Relaxed point defects in Ge8Te7Se (R3m)

Each is one defect in a periodic cell, named by the atoms that it adds and removes. Nearby atoms may have rearranged, and its site needn't be the most stable one. Unless it was free, the lattice is the bulk crystal's, which may come from another functional.

Si in place of one Se atom (Ge32Se3SiTe28, charge -2), loosely relaxed in r2SCAN+rVV10:
64
Lattice="-8.2838 -4.7827 7.2076 0 9.5653 7.2076 -8.2838 4.7827 -7.2076" pbc="T T T"
Te -6.214 3.488 -5.151
Te -10.36 3.493 -5.149
Te -8.287 7.037 -5.081
Te -8.286 11.859 -1.557
Te -10.348 1.095 -1.534
Te -6.225 1.099 -1.533
Te -12.44 4.659 -1.485
Te -4.136 4.655 -1.487
Te -10.374 8.275 -1.507
Te -6.202 8.271 -1.51
Te -8.292 4.71 -1.421
Ge -8.282 0.12 0.016
Ge -8.282 7.209 -0.02
Ge -10.364 3.715 0.116
Ge -6.206 3.722 0.108
Te -14.494 5.808 2.04
Te -2.082 5.808 2.039
Te -10.38 -1.261 2.07
Te -6.195 -1.26 2.069
Te -8.289 2.278 2.148
Te -10.342 5.867 2.101
Te -6.233 5.872 2.103
Te -12.419 9.448 2.094
Te -4.157 9.447 2.095
Se -8.288 9.502 2.284
Se -12.375 2.327 2.361
Se -4.201 2.329 2.358
Ge -8.282 11.922 3.52
Ge -12.412 -2.285 3.592
Ge -4.153 -2.282 3.596
Ge -12.417 4.786 3.626
Ge -4.149 4.786 3.628
Ge -14.349 1.383 3.664
Ge -10.41 1.371 3.739
Ge -6.156 1.372 3.74
Ge -2.216 1.387 3.657
Ge -8.284 4.88 3.654
Ge -10.269 8.57 3.659
Ge -6.298 8.569 3.656
Te -8.294 -0.208 5.641
Te -14.514 10.589 5.566
Te -2.063 10.592 5.565
Te -8.285 7.071 5.731
Te -10.327 3.495 5.782
Te -6.245 3.495 5.781
Te -12.382 7.06 5.779
Te -4.191 7.066 5.776
Ge -8.283 -4.699 7.117
Ge -12.466 9.553 7.094
Ge -4.096 9.556 7.097
Ge -10.262 -1.122 7.236
Ge -6.311 -1.114 7.226
Ge -12.402 2.53 7.266
Ge -4.165 2.533 7.268
Ge -14.472 6.125 7.262
Ge -2.097 6.127 7.257
Ge -10.231 6.08 7.437
Ge -6.325 6.079 7.433
Ge -8.282 2.824 7.6
Si -8.289 4.784 9.239
Ge -6.476 3.778 10.65
Ge -8.282 7.025 10.608
Ge -10.096 3.774 10.657
Ge -8.284 0.079 10.81

Si in place of one Se atom (Ge32Se3SiTe28, charge -2), loosely relaxed in HSE06:
64
Lattice="-8.2838 -4.7827 7.2076 0 9.5653 7.2076 -8.2838 4.7827 -7.2076" pbc="T T T"
Te -10.363 3.492 -5.164
Te -6.214 3.486 -5.165
Te -8.288 7.041 -5.077
Te -10.35 1.086 -1.548
Te -6.227 1.091 -1.547
Te -12.437 4.655 -1.495
Te -4.141 4.653 -1.499
Te -10.374 8.273 -1.516
Te -6.201 8.268 -1.514
Te -8.286 11.855 -1.544
Te -8.29 4.714 -1.407
Ge -8.282 0.109 0.001
Ge -8.283 7.185 -0.037
Ge -10.365 3.733 0.128
Ge -6.204 3.735 0.121
Te -14.501 5.8 2.014
Te -2.075 5.795 2.014
Te -10.375 -1.257 2.069
Te -6.2 -1.257 2.069
Te -10.35 5.855 2.089
Te -6.227 5.859 2.091
Te -12.426 9.448 2.094
Te -4.149 9.446 2.093
Te -8.287 2.29 2.167
Se -8.288 9.519 2.302
Se -12.379 2.347 2.385
Se -4.198 2.349 2.384
Ge -8.283 11.889 3.502
Ge -12.411 -2.283 3.583
Ge -4.153 -2.278 3.587
Ge -12.441 4.746 3.587
Ge -4.126 4.746 3.589
Ge -8.283 4.881 3.644
Ge -14.362 1.402 3.689
Ge -2.202 1.404 3.681
Ge -10.28 8.582 3.671
Ge -6.287 8.58 3.667
Ge -10.401 1.4 3.779
Ge -6.162 1.397 3.784
Te -14.519 10.584 5.539
Te -2.055 10.585 5.54
Te -8.292 -0.167 5.687
Te -10.335 3.513 5.777
Te -6.241 3.513 5.776
Te -12.376 7.061 5.797
Te -8.285 7.074 5.753
Te -4.197 7.066 5.79
Ge -12.471 9.528 7.08
Ge -4.094 9.529 7.082
Ge -10.268 -1.107 7.243
Ge -6.304 -1.101 7.238
Ge -12.403 2.534 7.267
Ge -4.161 2.54 7.268
Ge -14.465 6.141 7.283
Ge -2.103 6.143 7.275
Ge -10.234 6.098 7.463
Ge -6.321 6.101 7.458
Ge -8.284 2.807 7.565
Si -8.288 4.724 9.218
Ge -8.283 6.978 10.569
Ge -10.101 3.786 10.683
Ge -6.469 3.787 10.677
Ge -8.282 0.066 10.781
Ge -8.282 4.849 14.299

Si in place of one Se atom (Ge32Se3SiTe28, charge -1, atomic moments summing to 0.7 μB), relaxed in HSE06:
64
Lattice="-8.2838 -4.7827 7.2076 0 9.5653 7.2076 -8.2838 4.7827 -7.2076" pbc="T T T"
Te -10.368 3.494 -5.141
Te -6.199 3.492 -5.142
Te -8.284 7.041 -5.047
Te -10.359 1.099 -1.558
Te -6.21 1.101 -1.555
Te -4.128 4.646 -1.488
Te -12.441 4.65 -1.486
Te -10.372 8.279 -1.504
Te -6.197 8.277 -1.504
Te -8.282 11.856 -1.538
Te -8.286 4.706 -1.398
Ge -8.28 0.103 -0.022
Ge -8.28 7.171 -0.028
Ge -10.368 3.735 0.144
Ge -6.195 3.738 0.138
Te -14.511 5.792 2.013
Te -2.059 5.786 2.012
Te -10.355 -1.25 2.067
Te -6.212 -1.248 2.068
Te -10.352 5.858 2.089
Te -6.218 5.861 2.09
Te -12.447 9.454 2.092
Te -4.122 9.451 2.089
Te -8.286 2.297 2.184
Se -8.283 9.52 2.307
Se -12.371 2.348 2.409
Se -4.198 2.35 2.408
Ge -8.277 11.891 3.513
Ge -12.398 -2.29 3.581
Ge -4.158 -2.285 3.583
Ge -12.427 4.73 3.576
Ge -4.132 4.731 3.579
Ge -8.28 4.868 3.617
Ge -14.355 1.399 3.723
Ge -2.203 1.4 3.714
Ge -10.268 8.581 3.682
Ge -6.291 8.579 3.678
Ge -10.394 1.422 3.814
Ge -6.166 1.419 3.816
Te -14.52 10.571 5.525
Te -2.047 10.572 5.527
Te -8.288 -0.212 5.636
Te -8.284 7.104 5.74
Te -10.332 3.528 5.767
Te -6.236 3.527 5.768
Te -12.398 7.08 5.783
Te -4.17 7.082 5.785
Ge -12.475 9.534 7.072
Ge -4.083 9.535 7.076
Ge -10.257 -1.123 7.241
Ge -6.306 -1.113 7.236
Ge -12.398 2.506 7.249
Ge -4.162 2.51 7.25
Ge -14.477 6.15 7.298
Ge -2.083 6.151 7.293
Ge -10.274 6.142 7.436
Ge -6.288 6.14 7.441
Ge -8.28 2.811 7.553
Si -8.288 4.744 9.218
Ge -6.449 3.78 10.643
Ge -8.28 7.002 10.575
Ge -10.121 3.774 10.65
Ge -8.28 0.025 10.768
Ge -8.278 4.821 14.29
